Relaxed point defects in KPrTiO4 (P-421m)

Each is one defect in a periodic cell, named by the atoms that it adds and removes. Nearby atoms may have rearranged, and its site needn't be the most stable one. Unless it was free, the lattice is the bulk crystal's, which may come from another functional.

One O vacancy (K16O63Pr16Ti16, charge +2), loosely relaxed in r2SCAN:
111
Lattice="10.8129 0 0 0 10.8129 0 0 0 13.4403" pbc="T T T"
K 4.042 1.31 1.224
K 9.419 1.311 1.228
K 1.375 4.082 1.203
K 6.787 4.087 1.241
K 4.043 6.748 1.213
K 9.417 6.747 1.224
K 1.384 9.489 1.239
K 6.784 9.489 1.278
O 1.322 1.366 1.474
O 4.115 4.029 1.494
O 9.475 4.027 1.474
O 1.324 6.821 1.494
O 6.712 1.4 1.555
O 6.71 6.793 1.575
O 4.089 9.414 1.575
O 9.507 9.415 1.556
Ti 1.343 1.356 3.215
Ti 4.072 4.044 3.235
Ti 9.465 4.046 3.215
Ti 1.339 6.777 3.234
Ti 6.749 1.362 3.301
Ti 6.748 6.771 3.322
Ti 4.068 9.453 3.322
Ti 9.471 9.454 3.301
O 8.116 0.007 3.619
O 2.699 2.706 3.634
O 0.001 5.404 3.635
O 2.694 5.398 3.589
O 0.014 0.013 3.712
O 2.689 0.014 3.652
O 5.403 0.007 3.723
O 0.001 2.704 3.675
O 8.121 2.718 3.716
O 8.122 5.392 3.653
O 8.115 8.107 3.726
O 5.395 2.717 3.802
O 5.389 5.394 3.752
O 0.013 8.1 3.802
O 2.691 8.094 3.753
O 5.402 8.106 3.831
Pr 1.366 4.074 5.143
Pr 4.016 1.334 5.326
Pr 9.441 1.327 5.317
Pr 6.809 4.08 5.273
Pr 4.004 6.704 5.33
Pr 9.447 6.716 5.327
Pr 1.371 9.519 5.273
Pr 6.81 9.52 5.307
O 6.876 1.27 5.785
O 6.885 6.623 5.802
O 3.92 9.592 5.802
O 9.377 9.58 5.784
O 1.407 1.453 5.858
O 3.791 4.104 5.876
O 9.56 4.108 5.857
O 1.402 6.502 5.874
O 6.744 3.934 7.627
O 1.235 9.445 7.625
O 4.233 1.368 7.673
O 9.459 1.358 7.683
O 4.212 6.918 7.656
O 9.471 6.942 7.672
O 6.711 9.406 7.665
Pr 6.747 1.325 8.131
Pr 4.247 4.014 8.143
Pr 6.749 6.831 8.13
Pr 1.307 6.949 8.144
Pr 4.134 9.457 8.129
Pr 9.441 9.457 8.13
Pr 1.3 1.176 8.151
Pr 9.289 4.009 8.152
O 2.668 2.732 9.516
O 0.031 5.369 9.515
O 2.675 5.376 9.467
O 0.031 2.733 9.592
O 8.109 0 9.748
O 5.424 5.407 9.734
O 8.096 5.41 9.703
O 2.704 8.126 9.733
O 2.707 10.798 9.701
O 5.411 0.002 9.8
O 5.418 2.711 9.837
O 8.094 2.702 9.797
O 0.008 8.121 9.837
O 5.412 8.115 9.847
O 8.113 8.114 9.801
O 10.812 10.796 9.796
Ti 4.053 1.344 10.127
Ti 9.45 1.34 10.141
Ti 1.363 4.065 10.133
Ti 4.053 6.756 10.108
Ti 9.456 6.756 10.127
Ti 6.762 4.068 10.229
Ti 1.364 9.466 10.228
Ti 6.766 9.47 10.231
O 3.973 1.37 11.869
O 9.477 1.366 11.884
O 1.384 4.088 11.865
O 3.981 6.684 11.851
O 9.482 6.676 11.87
O 6.774 4.108 11.967
O 1.404 9.48 11.966
O 6.788 9.493 11.974
K 1.325 1.365 12.212
K 6.737 1.381 12.213
K 4.079 4.03 12.227
K 9.472 4.024 12.211
K 1.331 6.782 12.227
K 6.742 6.791 12.22
K 4.087 9.446 12.221
K 9.489 9.443 12.214

One Pr vacancy (K16O64Pr15Ti16, charge -3), loosely relaxed in r2SCAN:
111
Lattice="10.8129 0 0 0 10.8129 0 0 0 13.4403" pbc="T T T"
K 4.013 1.331 1.296
K 9.44 1.328 1.3
K 1.364 4.064 1.309
K 6.77 4.089 1.305
K 4.012 6.713 1.291
K 9.442 6.712 1.295
K 1.386 9.469 1.303
K 6.801 9.503 1.251
O 1.308 1.367 1.533
O 6.717 1.388 1.524
O 4.073 4.008 1.532
O 9.479 4.008 1.535
O 1.306 6.774 1.532
O 6.723 6.828 1.5
O 4.125 9.424 1.498
O 9.497 9.417 1.522
Ti 1.335 1.399 3.306
Ti 6.741 1.373 3.291
Ti 3.992 4.038 3.305
Ti 9.51 4.037 3.307
Ti 1.335 6.695 3.304
Ti 6.739 6.755 3.266
Ti 4.053 9.441 3.264
Ti 9.483 9.442 3.289
O 2.742 2.637 3.626
O 2.732 5.436 3.568
O 5.406 5.42 3.627
O 8.077 5.408 3.591
O 10.748 5.445 3.626
O 2.717 8.11 3.625
O 2.706 10.778 3.591
O 8.108 10.81 3.622
O 10.739 2.628 3.682
O 8.079 2.701 3.706
O 8.107 8.106 3.717
O 0 10.779 3.701
O 5.404 10.809 3.713
O 5.402 2.689 3.754
O 5.403 8.105 3.795
O 10.798 8.104 3.752
Pr 3.957 1.337 5.285
Pr 9.457 1.342 5.282
Pr 6.736 4.101 5.312
Pr 3.962 6.666 5.295
Pr 9.448 6.658 5.285
Pr 1.394 9.441 5.312
Pr 6.786 9.491 5.305
O 1.482 1.047 5.805
O 6.872 1.237 5.814
O 4.252 4.213 5.791
O 9.151 4.192 5.808
O 6.863 6.668 5.806
O 1.507 6.968 5.792
O 3.966 9.569 5.805
O 9.35 9.58 5.814
O 4.126 1.509 7.638
O 9.624 1.516 7.628
O 9.619 6.833 7.638
O 6.623 9.326 7.65
O 6.631 3.939 7.71
O 4.139 6.842 7.661
O 1.238 9.338 7.711
O 1.25 3.95 7.922
Pr 6.707 1.418 8.114
Pr 1.328 1.456 8.076
Pr 4.069 4.032 8.078
Pr 9.567 4.032 8.078
Pr 1.328 6.773 8.078
Pr 6.705 6.785 8.114
Pr 4.084 9.41 8.114
Pr 9.532 9.412 8.114
O 2.71 0.005 9.635
O 8.113 0.003 9.596
O 8.115 5.412 9.633
O -0.001 0.008 9.724
O 5.408 0.002 9.704
O 8.117 2.701 9.722
O 2.719 5.423 9.693
O 5.404 5.41 9.737
O 2.708 8.108 9.736
O 8.113 8.11 9.703
O 2.725 2.693 9.802
O 5.403 2.701 9.842
O 10.803 5.428 9.798
O -0.001 8.106 9.842
O 5.409 8.112 9.829
O 10.797 2.687 9.919
Ti 1.362 4.065 10.117
Ti 6.775 4.065 10.121
Ti 1.363 9.479 10.121
Ti 6.776 9.478 10.116
Ti 4.039 1.347 10.161
Ti 9.46 1.35 10.156
Ti 4.041 6.744 10.159
Ti 9.458 6.741 10.158
O 4.025 1.281 11.921
O 9.387 1.276 11.916
O 1.403 4.106 11.906
O 6.814 4.104 11.885
O 4.02 6.722 11.92
O 9.392 6.725 11.919
O 1.403 9.516 11.885
O 6.819 9.519 11.876
K 1.319 1.399 12.199
K 6.721 1.396 12.207
K 4.077 4.021 12.197
K 9.51 4.021 12.2
K 1.319 6.781 12.196
K 6.721 6.791 12.199
K 4.09 9.422 12.199
K 9.509 9.422 12.206

One Pr vacancy (K16O64Pr15Ti16, charge -2, atomic moments summing to 0.8 μB), loosely relaxed in r2SCAN:
111
Lattice="10.8129 0 0 0 10.8129 0 0 0 13.4403" pbc="T T T"
K 4.01 1.328 1.298
K 9.437 1.327 1.302
K 1.37 4.068 1.343
K 6.773 4.085 1.317
K 4.01 6.713 1.294
K 9.437 6.712 1.297
K 1.381 9.474 1.315
K 6.793 9.496 1.259
O 1.304 1.372 1.535
O 6.716 1.381 1.518
O 4.079 4.006 1.538
O 9.485 4.006 1.536
O 1.303 6.779 1.536
O 6.718 6.821 1.507
O 4.117 9.421 1.506
O 9.489 9.417 1.516
Ti 1.334 1.401 3.305
Ti 6.741 1.369 3.283
Ti 3.995 4.037 3.307
Ti 9.514 4.036 3.306
Ti 1.335 6.697 3.306
Ti 6.739 6.757 3.272
Ti 4.053 9.442 3.27
Ti 9.478 9.443 3.281
O 2.747 2.634 3.631
O 2.74 5.442 3.569
O 5.411 5.417 3.648
O 8.08 5.405 3.604
O 10.746 5.449 3.633
O 2.712 8.113 3.648
O 2.702 10.781 3.604
O 8.104 10.807 3.631
O 10.739 2.628 3.692
O 8.08 2.699 3.709
O 8.105 8.109 3.72
O 5.406 10.808 3.715
O 10.809 10.781 3.704
O 5.407 2.687 3.759
O 5.403 8.107 3.795
O 10.797 8.109 3.756
Pr 3.974 1.33 5.284
Pr 9.452 1.331 5.286
Pr 6.746 4.104 5.305
Pr 3.974 6.673 5.288
Pr 9.447 6.673 5.285
Pr 1.396 9.456 5.305
Pr 6.781 9.488 5.3
O 1.468 1.065 5.81
O 6.866 1.231 5.819
O 4.278 4.191 5.798
O 9.173 4.172 5.812
O 6.868 6.677 5.815
O 1.488 6.99 5.8
O 3.974 9.568 5.815
O 9.343 9.566 5.819
O 1.24 3.948 7.648
O 4.139 1.49 7.657
O 9.592 1.482 7.655
O 6.68 3.936 7.709
O 4.144 6.85 7.672
O 9.598 6.845 7.659
O 6.641 9.341 7.671
O 1.238 9.383 7.711
Pr 1.32 1.343 8.072
Pr 6.716 1.399 8.113
Pr 4.122 4.027 8.075
Pr 9.459 4.028 8.073
Pr 1.317 6.821 8.076
Pr 6.716 6.784 8.109
Pr 4.088 9.425 8.109
Pr 9.517 9.424 8.113
O 8.118 0.007 9.63
O 2.689 5.392 9.65
O 8.114 5.411 9.649
O 0.002 0.008 9.739
O 2.708 0.004 9.65
O 5.405 0.008 9.724
O 2.684 2.718 9.721
O 8.119 2.705 9.736
O 0.016 5.385 9.725
O 5.404 5.407 9.734
O 2.705 8.106 9.733
O 8.117 8.109 9.721
O 0.026 2.727 9.799
O 5.402 2.707 9.837
O 0.004 8.104 9.837
O 5.405 8.109 9.833
Ti 4.037 1.357 10.137
Ti 9.466 1.355 10.129
Ti 6.768 4.067 10.131
Ti 4.038 6.74 10.139
Ti 9.467 6.739 10.136
Ti 1.365 9.471 10.132
Ti 6.771 9.474 10.129
Ti 1.37 4.071 10.224
O 4.001 1.318 11.892
O 9.433 1.323 11.885
O 6.805 4.104 11.891
O 4.001 6.704 11.894
O 9.427 6.704 11.891
O 1.401 9.507 11.892
O 6.814 9.517 11.883
O 1.397 4.098 11.969
K 1.322 1.364 12.234
K 6.73 1.391 12.202
K 4.106 4.022 12.238
K 9.475 4.024 12.233
K 1.32 6.807 12.238
K 6.728 6.795 12.2
K 4.091 9.431 12.2
K 9.501 9.432 12.201

One interstitial K atom (K17O64Pr16Ti16, charge +1), loosely relaxed in r2SCAN:
113
Lattice="10.8129 0 0 0 10.8129 0 0 0 13.4403" pbc="T T T"
K 10.811 0 -0.001
K 4.018 1.307 1.227
K 1.38 4.076 1.224
K 6.775 4.104 1.24
K 4.032 6.707 1.24
K 9.428 6.734 1.225
K 6.796 9.504 1.227
O 1.333 1.416 1.543
O 4.093 3.996 1.543
O 6.715 6.815 1.542
O 9.476 9.395 1.543
O 6.649 1.403 1.58
K 9.233 1.529 1.558
O 9.502 4.082 1.57
O 1.306 6.729 1.57
K 1.577 9.282 1.556
O 4.162 9.408 1.58
Ti 1.349 1.366 3.306
Ti 6.709 1.369 3.337
Ti 4.062 4.039 3.293
Ti 9.464 4.087 3.327
Ti 1.343 6.724 3.327
Ti 6.746 6.772 3.293
Ti 4.1 9.442 3.336
Ti 9.46 9.445 3.306
O 8.109 0.008 3.622
O 2.7 5.384 3.642
O 8.107 5.427 3.641
O 2.7 10.803 3.622
O 10.81 -0.001 3.691
O 2.7 2.697 3.722
O 8.097 2.718 3.705
O 5.404 5.406 3.693
O 2.711 8.094 3.704
O 8.108 8.115 3.721
O 5.404 -0.001 3.762
O 5.389 2.704 3.827
O 10.803 2.701 3.773
O 10.81 5.406 3.765
O 0.005 8.11 3.774
O 5.419 8.108 3.828
Pr 4.001 1.315 5.326
Pr 9.427 1.322 5.315
Pr 1.386 4.07 5.325
Pr 6.785 4.104 5.316
Pr 4.023 6.708 5.317
Pr 9.421 6.74 5.325
Pr 1.383 9.489 5.315
Pr 6.807 9.496 5.327
O 1.436 1.26 5.782
O 6.876 1.253 5.785
O 9.356 4.135 5.782
O 3.948 4.159 5.799
O 1.451 6.677 5.783
O 6.86 6.654 5.799
O 3.932 9.558 5.786
O 9.373 9.55 5.783
O 6.654 3.949 7.638
O 4.154 6.862 7.64
O 9.546 1.44 7.656
O 4.129 1.453 7.655
O 1.253 3.933 7.653
O 9.554 6.88 7.653
O 1.262 9.372 7.656
O 6.678 9.357 7.656
Pr 1.321 1.384 8.124
Pr 6.739 1.387 8.113
Pr 4.102 4.025 8.121
Pr 9.496 4.003 8.111
Pr 1.313 6.808 8.112
Pr 6.705 6.787 8.122
Pr 4.07 9.423 8.114
Pr 9.487 9.428 8.124
O 2.702 5.421 9.612
O 8.106 5.391 9.611
O 2.699 0.007 9.666
O 5.404 -0.001 9.671
O 10.81 -0.001 9.746
O 2.716 2.713 9.733
O 8.113 2.702 9.716
O 5.404 5.405 9.743
O 10.81 5.406 9.675
O 2.695 8.109 9.717
O 8.092 8.099 9.734
O 8.109 10.804 9.666
O 0.006 2.701 9.817
O 5.426 2.702 9.796
O 5.382 8.109 9.797
O 10.801 8.11 9.817
Ti 4.086 1.345 10.111
Ti 9.443 1.35 10.133
Ti 1.367 4.101 10.102
Ti 6.77 4.063 10.145
Ti 4.038 6.747 10.146
Ti 9.44 6.71 10.103
Ti 1.364 9.461 10.133
Ti 6.723 9.466 10.111
O 4.081 1.307 11.869
O 9.394 1.333 11.896
K 1.528 1.577 11.882
O 6.812 4.094 11.895
O 1.4 4.162 11.858
O 9.407 6.648 11.859
O 3.995 6.716 11.896
K 9.281 9.232 11.882
O 1.414 9.477 11.896
O 6.727 9.504 11.869
K 6.734 1.382 12.214
K 4.102 4.034 12.198
K 9.501 4.015 12.211
K 1.305 6.793 12.212
K 6.706 6.777 12.198
K 4.075 9.429 12.214

One interstitial Pr atom (K16O64Pr17Ti16, charge +3), loosely relaxed in r2SCAN:
113
Lattice="10.8129 0 0 0 10.8129 0 0 0 13.4403" pbc="T T T"
K 9.46 1.292 1.245
K 6.791 4.058 1.228
K 4.025 6.731 1.244
K 9.43 6.703 1.204
K 6.825 9.447 1.235
K 1.387 9.455 1.223
O 6.713 6.767 1.544
O 1.585 1.336 1.634
O 4.115 3.757 1.639
O 9.447 3.971 1.586
K 1.197 4.226 1.587
O 1.316 6.82 1.595
O 9.529 9.39 1.552
O 4.111 9.638 1.648
O 6.529 1.352 1.657
Pr 4.164 1.228 1.984
Ti 9.442 4.043 3.336
Ti 6.779 6.739 3.287
Ti 1.324 6.775 3.344
Ti 9.488 9.403 3.296
Ti 1.317 1.327 3.421
Ti 4.076 4.075 3.423
Ti 4.08 9.358 3.443
Ti 6.845 1.326 3.451
O 2.707 5.378 3.626
O 8.102 5.38 3.648
O 8.137 10.784 3.625
O 2.775 0.021 3.704
O 5.418 5.381 3.711
O 10.81 5.39 3.717
O 2.712 8.094 3.733
O 8.123 8.083 3.706
O 0.027 10.78 3.699
O 5.384 0.012 3.759
O 2.757 2.639 3.766
O 5.377 2.628 3.817
O 0.022 2.687 3.77
O 8.119 2.679 3.767
O 0.008 8.096 3.841
O 5.426 8.079 3.793
Pr 9.422 6.7 5.343
Pr 4.042 1.298 5.443
Pr 9.476 1.277 5.37
Pr 1.373 4.084 5.355
Pr 6.794 4.09 5.362
Pr 4.043 6.699 5.373
Pr 6.831 9.444 5.355
Pr 1.376 9.468 5.365
O 1.404 1.234 5.773
O 6.85 1.221 5.758
O 3.998 4.12 5.767
O 9.4 4.126 5.787
O 1.48 6.628 5.786
O 6.852 6.642 5.802
O 3.989 9.492 5.767
O 9.375 9.56 5.798
O 9.562 6.852 7.641
O 6.681 9.353 7.647
O 4.124 1.39 7.725
O 9.568 1.409 7.668
O 1.309 3.932 7.665
O 6.656 3.922 7.659
O 4.162 6.803 7.672
O 1.284 9.376 7.665
Pr 6.737 1.345 8.149
Pr 9.517 3.996 8.135
Pr 1.332 6.748 8.137
Pr 6.746 6.78 8.15
Pr 9.495 9.397 8.148
Pr 1.328 1.339 8.166
Pr 4.098 4.022 8.163
Pr 4.104 9.422 8.153
O 8.136 5.38 9.623
O 8.122 2.674 9.692
O 0.009 5.374 9.696
O 2.725 5.384 9.687
O 5.432 5.398 9.746
O 2.718 8.086 9.685
O 2.711 10.79 9.715
O 5.422 10.794 9.746
O 8.106 10.786 9.653
O 0.013 2.663 9.812
O 2.72 2.679 9.795
O 5.418 2.685 9.822
O 0.015 8.064 9.791
O 5.417 8.111 9.8
O 8.12 8.086 9.761
O 10.811 10.77 9.75
Ti 9.425 1.309 10.133
Ti 6.822 4.044 10.12
Ti 1.356 4.051 10.139
Ti 4.064 6.771 10.135
Ti 1.368 9.397 10.133
Ti 4.074 1.31 10.18
Ti 9.468 6.718 10.153
Ti 6.781 9.448 10.185
K 1.127 1.104 11.873
O 9.376 1.281 11.889
O 1.329 4.134 11.893
O 6.875 4.075 11.873
K 4.321 4.237 11.869
O 9.446 6.674 11.897
O 4.034 6.772 11.892
O 1.399 9.39 11.887
O 6.804 9.483 11.931
O 4.078 1.258 11.956
K 6.742 1.365 12.236
K 9.499 3.997 12.219
K 1.333 6.756 12.223
K 6.772 6.778 12.198
K 4.093 9.419 12.235
K 9.486 9.377 12.198
K 2.666 2.733 13.311

One interstitial Pr atom (K16O64Pr17Ti16, charge +2, atomic moments summing to 0.9 μB), loosely relaxed in r2SCAN:
113
Lattice="10.8129 0 0 0 10.8129 0 0 0 13.4403" pbc="T T T"
K 9.43 6.706 1.231
K 1.386 9.45 1.244
K 9.458 1.293 1.274
K 6.793 4.058 1.25
K 4.026 6.73 1.276
K 6.824 9.444 1.258
O 6.71 6.765 1.533
O 9.525 9.398 1.538
O 1.589 1.331 1.622
O 6.524 1.349 1.646
O 4.116 3.754 1.629
O 9.45 3.971 1.574
K 1.202 4.215 1.614
O 1.322 6.81 1.581
O 4.108 9.647 1.637
Pr 4.164 1.227 1.995
Ti 9.444 4.039 3.335
Ti 6.775 6.739 3.287
Ti 1.329 6.772 3.341
Ti 9.487 9.408 3.292
Ti 1.322 1.327 3.419
Ti 4.075 4.067 3.423
Ti 4.079 9.364 3.444
Ti 6.838 1.326 3.452
O 2.707 5.378 3.643
O 8.139 10.783 3.64
O 2.77 0.018 3.716
O 5.416 5.38 3.718
O 8.1 5.38 3.661
O 10.808 5.392 3.721
O 2.712 8.09 3.737
O 8.123 8.081 3.706
O 0.025 10.78 3.705
O 5.389 0.005 3.763
O 2.752 2.641 3.768
O 5.377 2.628 3.827
O 0.02 2.686 3.779
O 8.12 2.678 3.769
O 0.008 8.097 3.843
O 5.425 8.075 3.803
Pr 1.367 4.084 5.341
Pr 6.796 4.089 5.344
Pr 9.426 6.702 5.321
Pr 6.831 9.44 5.336
Pr 1.37 9.463 5.348
Pr 4.042 1.3 5.438
Pr 9.476 1.279 5.352
Pr 4.043 6.698 5.354
O 1.41 1.238 5.784
O 6.844 1.224 5.767
O 3.996 4.111 5.778
O 9.403 4.122 5.795
O 1.477 6.629 5.796
O 6.853 6.645 5.809
O 3.987 9.498 5.776
O 9.377 9.554 5.806
O 9.562 6.85 7.641
O 6.683 9.348 7.646
O 4.125 1.393 7.728
O 9.568 1.41 7.666
O 1.305 3.937 7.668
O 6.658 3.927 7.659
O 4.164 6.801 7.671
O 1.28 9.373 7.665
Pr 6.738 1.35 8.138
Pr 9.521 3.993 8.125
Pr 1.329 6.752 8.128
Pr 6.741 6.783 8.139
Pr 4.109 9.413 8.142
Pr 9.5 9.394 8.138
Pr 1.318 1.344 8.157
Pr 4.103 4.025 8.153
O 8.137 5.381 9.619
O 8.106 10.787 9.645
O 8.123 2.675 9.689
O 0.009 5.376 9.696
O 2.726 5.385 9.684
O 5.432 5.399 9.748
O 2.719 8.086 9.682
O 2.709 10.79 9.704
O 5.423 10.794 9.737
O 0.013 2.664 9.815
O 2.718 2.681 9.786
O 5.419 2.687 9.82
O 0.015 8.064 9.794
O 5.418 8.111 9.801
O 8.12 8.087 9.759
O 10.811 10.771 9.75
Ti 9.425 1.309 10.128
Ti 6.823 4.045 10.115
Ti 1.357 4.052 10.134
Ti 4.065 6.772 10.132
Ti 1.368 9.397 10.128
Ti 4.072 1.312 10.164
Ti 9.467 6.719 10.15
Ti 6.781 9.449 10.177
K 1.126 1.104 11.876
O 4.072 1.26 11.939
O 9.373 1.281 11.885
O 1.334 4.133 11.888
O 6.877 4.076 11.869
K 4.323 4.237 11.87
O 9.444 6.674 11.896
O 4.033 6.772 11.89
O 1.403 9.392 11.882
O 6.805 9.488 11.924
K 6.738 1.366 12.245
K 9.501 3.997 12.231
K 1.333 6.757 12.235
K 6.772 6.78 12.208
K 4.095 9.421 12.245
K 9.486 9.377 12.208
K 2.669 2.733 13.314

One interstitial Ti atom (K16O64Pr16Ti17, charge +4), loosely relaxed in r2SCAN:
113
Lattice="10.8129 0 0 0 10.8129 0 0 0 13.4403" pbc="T T T"
Ti 0 2.701 0.231
K 3.97 1.364 1.181
K 6.843 4.038 1.18
K 9.472 6.671 1.18
K 4.065 6.771 1.208
K 6.747 9.445 1.211
K 1.34 9.543 1.179
O 1.07 1.628 1.432
O 9.741 3.774 1.431
O 6.74 6.77 1.524
O 4.072 9.445 1.523
K 9.133 1.02 1.573
O 6.6 1.359 1.583
O 4.213 4.045 1.583
K 1.678 4.381 1.574
O 1.34 6.917 1.585
O 9.473 9.299 1.583
Ti 6.678 1.337 3.322
Ti 1.31 1.392 3.305
Ti 9.504 4.011 3.304
Ti 4.135 4.067 3.322
Ti 1.365 6.838 3.324
Ti 6.759 6.754 3.26
Ti 9.448 9.378 3.322
Ti 4.053 9.461 3.26
O 2.646 0.056 3.522
O 8.166 5.347 3.521
O 10.783 0.036 3.653
O 2.666 2.731 3.654
O 8.147 2.672 3.654
O 0.03 5.367 3.654
O 2.749 5.451 3.666
O 5.406 8.108 3.727
O 8.063 10.764 3.666
O 5.363 0.001 3.752
O 5.407 2.702 3.843
O 5.45 5.403 3.753
O 0 8.108 3.845
O 8.111 8.066 3.751
O 2.702 8.151 3.753
O 0 2.702 3.878
Pr 3.983 1.323 5.294
Pr 9.38 1.271 5.288
Pr 1.434 4.131 5.29
Pr 6.83 4.081 5.294
Pr 9.432 6.689 5.293
Pr 4.052 6.757 5.307
Pr 1.381 9.526 5.292
Pr 6.76 9.46 5.309
O 1.438 1.256 5.743
O 9.373 4.145 5.742
O 6.878 1.283 5.796
O 3.934 4.121 5.798
O 1.417 6.629 5.798
O 6.876 6.639 5.785
O 3.94 9.581 5.784
O 9.397 9.586 5.796
O 4.06 1.422 7.644
O 6.753 3.983 7.643
O 4.147 6.844 7.643
O 9.538 6.759 7.644
O 6.679 9.384 7.646
O 1.276 9.457 7.641
O 9.505 1.392 7.753
O 1.297 4.002 7.753
Pr 1.49 1.214 8.082
Pr 6.671 1.36 8.105
Pr 4.147 4.039 8.104
Pr 9.323 4.189 8.081
Pr 6.706 6.812 8.115
Pr 1.341 6.852 8.103
Pr 4.106 9.405 8.115
Pr 9.468 9.37 8.102
Ti 9.47 1.361 9.631
Ti 1.342 4.043 9.628
O 8.128 0.017 9.7
O 0 2.701 9.731
O 5.409 2.701 9.727
O 2.686 5.387 9.681
O 5.387 5.408 9.697
O 8.074 5.443 9.709
O 2.706 8.089 9.696
O 8.106 8.128 9.698
O 10.811 8.111 9.727
O 2.74 10.775 9.709
O 5.427 10.807 9.699
O 0.005 0.009 9.755
O 2.695 2.698 9.755
O 8.12 2.708 9.755
O 10.809 5.396 9.756
O 5.407 8.108 9.837
Ti 4.113 1.324 10.151
Ti 6.702 4.08 10.151
Ti 4.051 6.754 10.165
Ti 9.435 6.815 10.154
Ti 1.378 9.403 10.151
Ti 6.76 9.461 10.174
K 1.498 1.21 11.777
K 9.319 4.198 11.778
O 4.134 1.312 11.886
O 6.681 4.092 11.886
O 3.991 6.694 11.9
O 9.423 6.836 11.889
O 1.389 9.382 11.886
O 6.817 9.519 11.909
K 6.896 1.405 12.208
K 3.92 3.998 12.21
K 1.296 6.621 12.212
K 6.715 6.798 12.222
K 4.094 9.418 12.221
K 9.514 9.601 12.21
O 9.808 1.695 12.612
O 1.006 3.708 12.616

O in place of one K atom (K15O65Pr16Ti16, charge +1), loosely relaxed in r2SCAN:
112
Lattice="10.8129 0 0 0 10.8129 0 0 0 13.4403" pbc="T T T"
K 9.268 1.163 1.162
K 3.893 1.389 1.244
K 6.856 4.071 1.247
K 9.486 6.597 1.24
K 3.979 6.691 1.178
K 6.766 9.476 1.211
K 1.362 9.56 1.248
O 6.641 1.41 1.497
O 0.598 3.303 1.451
O 4.184 4.006 1.504
O 6.721 6.784 1.466
O 1.293 6.871 1.5
O 9.511 9.349 1.494
O 4.074 9.437 1.466
O 0.915 1.893 1.727
O 9.996 3.614 1.73
Ti 6.709 1.358 3.243
Ti 4.057 4.071 3.224
Ti 1.359 6.763 3.221
Ti 6.745 6.759 3.209
Ti 9.459 9.417 3.239
Ti 4.05 9.455 3.208
O 2.659 0.049 3.466
O 8.151 5.369 3.466
O 8.067 10.776 3.548
O 2.756 5.467 3.599
O 5.383 -0.001 3.66
O 10.787 0.016 3.683
Ti 1.327 1.407 3.675
O 8.119 2.685 3.684
Ti 9.511 4.035 3.676
O 5.423 5.415 3.661
O 2.702 8.135 3.654
O 5.406 8.118 3.688
O 8.101 8.094 3.661
O 2.714 2.731 3.78
O 5.402 2.71 3.769
O 0.019 5.424 3.782
O 10.811 8.111 3.764
O 0.003 2.712 4.213
Pr 9.286 1.185 5.329
Pr 4.098 1.292 5.306
Pr 6.715 4.118 5.295
Pr 4.066 6.78 5.287
Pr 9.393 6.812 5.309
Pr 1.407 9.424 5.294
Pr 6.751 9.462 5.273
Pr 1.531 4.241 5.352
O 1.556 1.129 5.686
O 9.229 4.267 5.685
O 6.859 6.666 5.741
O 3.954 9.572 5.74
O 6.818 1.201 5.774
O 4.012 4.242 5.82
O 1.529 6.725 5.818
O 9.308 9.529 5.774
O 4.194 1.449 7.622
O 9.549 1.443 7.609
O 1.208 3.923 7.605
O 6.666 3.939 7.613
O 4.222 6.93 7.627
O 9.556 6.902 7.621
O 1.224 9.38 7.612
O 6.642 9.359 7.617
Pr 1.307 1.372 8.109
Pr 6.714 1.386 8.138
Pr 4.146 4.026 8.141
Pr 9.474 4.02 8.106
Pr 6.729 6.819 8.119
Pr 1.316 6.857 8.142
Pr 4.105 9.436 8.116
Pr 9.486 9.422 8.138
O 2.697 0.014 9.625
O 8.109 0.008 9.648
O 2.72 5.431 9.566
O 8.118 5.407 9.624
O 0.002 0.013 9.713
O 5.402 0.009 9.742
O 2.709 2.699 9.655
O 8.116 2.714 9.71
O 5.43 5.417 9.733
O 10.801 5.42 9.656
O 2.706 8.14 9.732
O 8.111 8.114 9.741
O 5.418 2.712 9.845
O 10.803 2.702 9.765
O 0 8.128 9.843
O 5.415 8.127 9.826
Ti 9.453 1.352 10.148
Ti 1.368 4.079 10.053
Ti 4.051 6.763 10.136
Ti 4.03 1.355 10.155
Ti 6.791 4.075 10.183
Ti 9.455 6.741 10.155
Ti 1.363 9.5 10.183
Ti 6.771 9.482 10.168
O 1.419 4.129 11.775
O 3.957 1.324 11.902
O 9.416 1.316 11.897
O 6.865 4.108 11.93
O 4.008 6.718 11.878
O 9.425 6.669 11.902
O 6.81 9.523 11.914
O 1.395 9.571 11.93
K 6.687 1.395 12.179
K 4.041 4.042 12.243
K 1.331 6.751 12.24
K 6.726 6.801 12.178
K 4.088 9.436 12.177
K 9.495 9.401 12.179
K 1.29 1.523 12.29
K 9.629 4.001 12.292
